Relaxed structures: I4/mmm Pt2Si(101) on P63/mmc Ru(0001)

4 cells of Pt2Si(101) on 9 of Ru(0001), with [1-1-1] along [11-20]; the film is strained by +2.8% and −1.8% in the plane and −0.5% along its normal. The learned potential PET-MAD placed the film on the substrate, for up to three pairs of terminations. DFT then relaxed up to 6 Å on each side of the interface, with the rest of the substrate held and the rest of the film rigid, and the same atoms of each slab alone.

The interface (32 Pt, 54 Ru and 16 Si atoms), relaxed in r2SCAN+rVV10:
102
Lattice="8.0975 0 0 -4.0488 7.0126 0 0 0 38.4" pbc="T T F"
Ru 0.001 1.557 7.387
Ru 2.7 1.557 7.387
Ru 5.399 1.557 7.387
Ru -1.349 3.895 7.387
Ru 1.35 3.895 7.387
Ru 4.05 3.895 7.387
Ru -2.698 6.232 7.387
Ru 0.001 6.232 7.387
Ru 2.7 6.232 7.387
Ru 1.35 0.779 9.439
Ru 4.049 0.779 9.439
Ru 6.748 0.779 9.439
Ru 0 3.117 9.439
Ru 2.699 3.117 9.439
Ru 5.399 3.117 9.439
Ru -1.349 5.455 9.439
Ru 1.35 5.455 9.439
Ru 4.049 5.455 9.439
Ru -0.001 1.557 11.59
Ru 2.699 1.557 11.59
Ru 5.398 1.557 11.59
Ru -1.35 3.895 11.59
Ru 1.349 3.895 11.59
Ru 4.048 3.895 11.59
Ru -2.7 6.232 11.59
Ru -0.001 6.232 11.59
Ru 2.699 6.232 11.59
Ru 4.077 0.748 13.74
Ru 1.357 0.755 13.744
Ru 6.79 0.753 13.746
Ru 2.709 3.109 13.738
Ru 5.439 3.106 13.741
Ru 4.072 5.457 13.743
Ru 0.024 3.096 13.75
Ru -1.33 5.441 13.756
Ru 1.378 5.441 13.75
Ru 2.697 1.544 15.803
Ru 5.425 1.541 15.805
Ru 4.058 3.902 15.804
Ru 0.012 1.573 15.928
Ru -1.323 3.896 15.871
Ru 1.347 3.895 15.874
Ru -2.675 6.217 15.926
Ru 0.011 6.208 15.87
Ru 2.69 6.213 15.927
Ru 4.063 0.822 17.808
Ru 2.77 3.073 17.817
Ru 5.367 3.08 17.808
Ru 1.355 0.769 17.943
Ru 6.775 0.761 17.928
Ru 4.057 5.453 17.943
Ru 0.004 3.11 18.064
Ru -1.34 5.447 18.066
Ru 1.355 5.451 18.065
Si 4.027 2.347 20.016
Pt 8.088 0.003 20.199
Pt -1.97 3.563 20.162
Pt 1.928 3.557 20.16
Pt -0.028 6.93 20.161
Si -0.018 2.314 20.636
Si 2.033 5.866 20.632
Si -2.067 5.863 20.665
Pt 2.071 1.213 21.609
Pt 5.99 1.21 21.597
Pt 4.03 4.606 21.607
Pt -0.017 4.681 21.695
Pt -0.013 2.321 23.173
Pt 4.04 2.339 23.212
Pt -2.05 5.854 23.186
Pt 2.03 5.856 23.173
Si 2.019 1.177 23.982
Si 6.058 1.174 23.976
Si -0.008 4.678 24.022
Si 4.037 4.673 23.98
Pt 4.039 0.003 24.79
Pt 8.088 0.003 24.79
Pt 2.015 3.509 24.79
Pt 6.064 3.509 24.79
Pt 2.127 1.237 26.434
Pt 6.175 1.237 26.434
Pt 0.102 4.743 26.434
Pt 4.151 4.743 26.434
Si 0.106 0.07 27.232
Si 4.154 0.07 27.232
Si -1.919 3.576 27.232
Si 2.13 3.576 27.232
Pt 0.117 2.414 28.05
Pt 4.166 2.414 28.05
Pt -1.907 5.92 28.05
Pt 2.142 5.92 28.05
Pt 0.126 0.083 29.626
Pt 4.175 0.083 29.626
Pt -1.898 3.589 29.626
Pt 2.15 3.589 29.626
Si 0.124 2.421 30.585
Si 4.173 2.421 30.585
Si -1.9 5.928 30.585
Si 2.149 5.928 30.585
Pt 2.148 1.252 31.038
Pt 6.197 1.252 31.038
Pt 0.124 4.758 31.038
Pt 4.172 4.758 31.038

The strained slab of I4/mmm Pt2Si(101) alone (32 Pt and 16 Si atoms), relaxed in r2SCAN+rVV10:
48
Lattice="8.0975 0 0 -4.0488 7.0126 0 0 0 24" pbc="T T F"
Pt 2.015 3.492 6.596
Pt 6.064 3.492 6.596
Pt -0.009 6.998 6.596
Pt 4.04 6.998 6.596
Si -0.005 2.325 7.069
Si 4.044 2.325 7.069
Si -2.029 5.831 7.069
Si 2.019 5.831 7.069
Pt 2.022 1.153 7.986
Pt 6.071 1.153 7.986
Pt -0.002 4.659 7.986
Pt 4.047 4.659 7.986
Pt 0.008 2.33 9.571
Pt 4.056 2.33 9.571
Pt -2.017 5.837 9.571
Pt 2.032 5.837 9.571
Si 2.038 1.164 10.384
Si 6.087 1.164 10.384
Si 0.014 4.67 10.384
Si 4.063 4.67 10.384
Pt -2.009 3.505 11.178
Pt 2.04 3.505 11.178
Pt -4.033 7.011 11.178
Pt 0.016 7.011 11.178
Pt 2.152 1.232 12.823
Pt 6.2 1.232 12.823
Pt 0.127 4.739 12.823
Pt 4.176 4.739 12.823
Si 0.131 0.065 13.62
Si 4.18 0.065 13.62
Si -1.894 3.572 13.62
Si 2.155 3.572 13.62
Pt 0.142 2.409 14.438
Pt 4.191 2.409 14.438
Pt -1.882 5.916 14.438
Pt 2.167 5.916 14.438
Pt 0.151 0.078 16.015
Pt 4.2 0.078 16.015
Pt -1.873 3.585 16.015
Pt 2.175 3.585 16.015
Si 0.15 2.417 16.974
Si 4.198 2.417 16.974
Si -1.875 5.923 16.974
Si 2.174 5.923 16.974
Pt 2.173 1.247 17.426
Pt 6.222 1.247 17.426
Pt 0.149 4.754 17.426
Pt 4.197 4.754 17.426
